Relaxed surfaces of Ni3C (R-3c)

Miller indices refer to the conventional cell with roughly a = 4.5 Å, c = 12.8 Å. A slab's termination, or an adsorbate's site, needn't be the most stable one. Unless it was free, the lattice is the bulk crystal's, which may come from another functional.

A (01-12) slab (8 C and 24 Ni atoms), relaxed in PBEsol with the first 12 atoms held:
32
Lattice="4.5309 0 0 0 5.0041 0 0 0 26.2669" pbc="T T F"
C 0 0.451 10.914
C 2.265 2.953 10.914
Ni 3.006 1.347 11.494
Ni 3.791 3.849 11.494
Ni 0.785 0.676 12.587
Ni 1.481 3.178 12.587
Ni 3.006 0.006 13.68
Ni 3.791 2.508 13.68
C 0 0.901 14.259
C 2.265 3.404 14.259
Ni 1.525 1.797 14.839
Ni 0.74 4.299 14.839
Ni 3.82 1.608 7.214
Ni 2.976 4.11 7.214
C 2.235 2.457 7.5
C 0.03 4.959 7.5
Ni 1.521 0.862 8.064
Ni 0.744 3.364 8.064
Ni 3.784 0.2 9.254
Ni 3.013 2.702 9.254
Ni 0.74 2.054 10.312
Ni 1.526 4.556 10.312
Ni 3.754 1.125 15.937
Ni 3.042 3.627 15.937
Ni 1.517 0.444 16.975
Ni 0.748 2.946 16.975
C 0.009 1.355 17.646
C 2.256 3.857 17.646
Ni 3.034 2.27 18.194
Ni 3.762 4.772 18.194
Ni 0.923 1.543 19.153
Ni 1.342 4.045 19.153

A (01-12) slab (16 C and 48 Ni atoms), relaxed in PBEsol:
64
Lattice="5.0041 0 0 0 9.0619 0 0 0 27.3602" pbc="T T F"
Ni 0.268 0.912 7.152
Ni 2.77 1.353 7.152
Ni 4.587 2.992 8.182
Ni 2.051 3.802 8.214
Ni 4.553 7.526 8.214
Ni 2.085 8.336 8.182
C 0.425 4.557 8.568
C 2.927 6.77 8.568
C 0.445 0.009 8.658
C 2.947 2.256 8.658
Ni 3.838 5.28 9.134
Ni 1.336 6.047 9.134
Ni 3.859 0.746 9.335
Ni 1.357 1.52 9.335
Ni 0.662 3.785 10.317
Ni 3.164 7.543 10.317
Ni 3.186 3.044 10.363
Ni 0.684 8.283 10.363
Ni 2.509 5.267 11.385
Ni 0.007 6.06 11.385
Ni 2.517 0.727 11.471
Ni 0.015 1.538 11.471
C 3.401 2.27 12.032
C 0.904 4.54 11.983
C 3.406 6.788 11.983
C 0.899 9.058 12.032
Ni 1.8 3.023 12.601
Ni 4.309 3.798 12.591
Ni 1.807 7.529 12.591
Ni 4.302 8.305 12.601
Ni 1.132 0.792 13.702
Ni 3.634 1.473 13.702
Ni 1.122 5.323 13.658
Ni 3.624 6.004 13.658
Ni 0.446 2.999 14.769
Ni 2.956 3.774 14.759
Ni 0.454 7.554 14.759
Ni 2.948 8.329 14.769
C 1.354 4.527 15.329
C 3.856 6.801 15.329
C 1.349 0.009 15.377
C 3.852 2.257 15.377
Ni 4.74 5.258 15.889
Ni 2.238 6.069 15.889
Ni 4.749 0.736 15.975
Ni 2.247 1.529 15.975
Ni 4.094 3.012 17.044
Ni 1.569 3.752 16.997
Ni 4.071 7.575 16.997
Ni 1.592 8.316 17.044
Ni 3.399 5.277 18.026
Ni 0.897 6.051 18.026
Ni 3.42 0.749 18.226
Ni 0.918 1.516 18.226
C 1.809 4.54 18.702
C 4.311 6.787 18.702
C 1.829 0.027 18.792
C 4.331 2.239 18.792
Ni 2.704 2.995 19.146
Ni 0.202 8.332 19.146
Ni 0.169 3.805 19.179
Ni 2.671 7.523 19.179
Ni 1.985 5.443 20.209
Ni 4.487 5.884 20.209

A (11-23) slab (24 C and 72 Ni atoms), relaxed in PBEsol:
96
Lattice="7.8478 0 0 -2.6159 9.6602 0 0 0 25.9849" pbc="T T F"
C 5.605 4.515 7.749
Ni 4.894 6.102 7.736
Ni 1.318 0.734 7.866
C 0.059 2.019 7.867
Ni 2.479 5.808 7.929
C -1.426 7.149 7.943
Ni 6.621 0.733 8
Ni 4.167 0.82 7.965
Ni -0.553 5.5 7.969
Ni 4.022 3.634 8.139
Ni 1.284 3.352 8.193
Ni 0.071 8.156 8.228
Ni 2.759 8.262 8.208
Ni 6.524 3.132 8.277
Ni 5.237 8.418 8.322
C 1.126 5.079 8.834
C 2.743 0.238 8.896
Ni 0.067 1.829 9.847
Ni 2.631 1.918 9.758
Ni 3.872 6.694 9.838
Ni 5.208 1.883 9.854
C 3.911 3.247 9.949
Ni 1.213 6.687 9.868
Ni -1.318 6.82 9.869
C 2.568 7.991 9.983
Ni 2.539 4.497 10.101
Ni 5.291 4.532 10.067
Ni -0.035 4.414 10.157
Ni 1.303 9.304 10.224
Ni 3.941 9.289 10.219
Ni -1.239 9.35 10.17
C 6.562 1.315 11.008
C 5.236 6.148 11
Ni 1.313 2.943 11.765
Ni 3.944 2.988 11.802
Ni 0.007 7.77 11.826
Ni 2.627 7.761 11.849
Ni 6.51 2.967 11.853
Ni 5.217 7.798 11.858
C 0.003 4.245 12.006
C -1.293 9.091 11.994
Ni 2.656 0.726 12.145
Ni 5.204 0.715 12.147
Ni 1.337 5.531 12.145
Ni 3.901 5.513 12.125
Ni 0.007 0.728 12.214
Ni -1.307 5.558 12.189
C 2.618 2.392 12.965
C 1.306 7.172 13.02
Ni 2.587 4.033 13.84
Ni 5.231 4.005 13.796
Ni -1.28 8.848 13.838
Ni 1.268 8.837 13.84
Ni 3.917 8.835 13.771
Ni 0.023 4.05 13.86
C 5.217 0.472 13.991
C 3.921 5.318 13.979
Ni 1.297 1.802 14.136
Ni 6.555 1.765 14.127
Ni 5.262 6.597 14.132
Ni 3.917 1.793 14.159
Ni -0.02 6.576 14.183
Ni 2.611 6.621 14.22
C 6.536 3.415 14.985
C 5.21 8.249 14.977
Ni 5.163 0.213 15.815
Ni -0.017 0.274 15.766
Ni 2.621 0.259 15.761
Ni 3.958 5.15 15.828
Ni 6.481 5.032 15.918
Ni 1.385 5.066 15.884
C 1.356 1.572 16.002
C 0.013 6.317 16.036
Ni 5.242 2.743 16.116
Ni 0.052 2.869 16.147
Ni 2.71 2.877 16.117
Ni -1.284 7.68 16.13
Ni 3.857 7.735 16.137
Ni 1.293 7.645 16.227
C 1.181 9.325 17.089
C 2.798 4.484 17.151
Ni 6.535 1.145 17.663
Ni 5.248 6.432 17.708
Ni 1.165 1.301 17.777
Ni 3.853 1.408 17.757
Ni -0.098 5.929 17.846
Ni 2.64 6.211 17.792
C 5.35 2.414 18.042
Ni 4.477 4.063 18.016
Ni -0.243 8.744 18.02
Ni 5.151 8.83 17.985
Ni 1.445 3.755 18.056
C 3.865 7.544 18.118
Ni 2.606 8.829 18.119
Ni 6.878 3.461 18.249
C 6.167 5.049 18.235

A (10-14) slab (10 C and 30 Ni atoms), relaxed in PBEsol:
40
Lattice="4.5309 0 0 0 6.7506 0 0 0 25.5193" pbc="T T F"
Ni 0.694 1.718 7.239
Ni 3.836 5.093 7.239
C 2.268 1.048 7.713
C 2.263 4.424 7.713
Ni 3.006 2.732 7.883
Ni 1.525 6.107 7.883
Ni 3.762 0.368 8.588
Ni 0.769 3.744 8.588
Ni 1.571 1.344 9.509
Ni 2.96 4.719 9.509
C 0.005 0.699 10.27
Ni 3.761 2.381 10.294
C 4.526 4.075 10.27
Ni 0.77 5.757 10.294
Ni 1.516 3.361 11.086
Ni 3.015 6.737 11.086
Ni 0.738 1.03 11.96
Ni 3.793 4.405 11.96
C 2.265 0.334 12.76
Ni 3.05 2.022 12.76
C 2.265 3.709 12.76
Ni 1.481 5.397 12.76
Ni 0.738 3.013 13.56
Ni 3.793 6.389 13.56
Ni 1.516 0.682 14.434
Ni 3.015 4.057 14.434
Ni 3.761 1.662 15.225
C 0.005 3.344 15.249
Ni 0.77 5.037 15.225
C 4.526 6.72 15.249
Ni 1.571 2.7 16.01
Ni 2.96 6.075 16.01
Ni 0.769 0.3 16.931
Ni 3.762 3.675 16.931
Ni 3.006 1.311 17.637
Ni 1.525 4.687 17.637
C 2.268 2.995 17.807
C 2.263 6.371 17.807
Ni 0.694 2.326 18.28
Ni 3.836 5.701 18.28

A (11-26) slab (14 C and 42 Ni atoms), relaxed in PBEsol:
56
Lattice="6.7506 0 0 -3.0411 7.2346 0 0 0 23.8355" pbc="T T F"
Ni 1.089 1.955 7.094
Ni 0.024 4.229 7.193
C 0.613 5.906 7.191
Ni -1.099 6.644 7.2
C 3.996 5.915 7.285
Ni 4.347 0.338 7.569
Ni 3.261 2.894 7.616
Ni 2.333 5.264 7.563
Ni 5.708 2.423 8.531
Ni 4.686 4.746 8.511
Ni 3.628 7.212 8.532
C 4.007 1.721 8.746
C 0.643 1.677 8.779
Ni 2.334 0.964 9.129
Ni 1.349 3.408 9.094
Ni 0.327 5.855 9.117
Ni 4.719 0.566 10.087
Ni 3.693 2.951 10.149
Ni 2.676 5.422 10.12
C 0.985 4.686 10.388
C 4.359 4.676 10.355
Ni 0.302 1.561 10.623
Ni -0.701 3.939 10.623
Ni -1.693 6.384 10.589
Ni 2.687 1.151 11.644
Ni 1.687 3.512 11.651
Ni 0.637 5.946 11.708
C 1.002 0.421 11.918
C 4.378 0.421 11.918
Ni 5.077 2.131 12.127
Ni 4.027 4.565 12.185
Ni 3.027 6.926 12.191
Ni 0.656 1.694 13.246
Ni -0.335 4.138 13.213
Ni -1.338 6.516 13.212
C 4.729 3.391 13.447
C 1.355 3.401 13.481
Ni 4.037 0.277 13.749
Ni 3.038 2.655 13.715
Ni 2.022 5.126 13.687
Ni 5.387 2.222 14.718
Ni 4.365 4.669 14.741
Ni 3.38 7.114 14.707
C -1.68 6.4 15.057
C 1.707 6.356 15.09
Ni 2.086 0.865 15.303
Ni 1.028 3.332 15.325
Ni 0.006 5.655 15.305
Ni 2.453 5.184 16.22
Ni 4.408 0.505 16.266
Ni 3.381 2.813 16.272
Ni 0.063 1.434 16.636
C 1.718 2.162 16.551
C 5.101 2.171 16.645
Ni -1.06 3.849 16.643
Ni -2.125 6.122 16.742
